Relaxed structures: AuIn2 with Pd on 3 of 7 Au sites

The cell and atoms relaxed within their starting symmetry. The learned potential PET-MAD chose the sites of any additives.

The crystal (Au4In14Pd3), relaxed in r2SCAN:
{"group": "P-1", "cell": {"a": 7.939, "b": 7.945, "c": 7.956, "alpha": 99.52, "beta": 99.65, "gamma": 99.52}, "sites": [["Au", "2i", 0.2142, 0.8571, 0.9296], ["Au", "2i", 0.3573, 0.4275, 0.2144], ["In", "2i", 0.0347, 0.395, 0.3284], ["In", "2i", 0.1061, 0.1802, 0.9565], ["In", "2i", 0.1761, 0.9661, 0.6003], ["In", "2i", 0.2491, 0.7526, 0.2596], ["In", "2i", 0.3159, 0.5314, 0.888], ["In", "2i", 0.3887, 0.3143, 0.5379], ["In", "2i", 0.4664, 0.1034, 0.1862], ["Pd", "1f", 0.5, 0, 0.5], ["Pd", "2i", 0.0712, 0.2861, 0.6423]]}
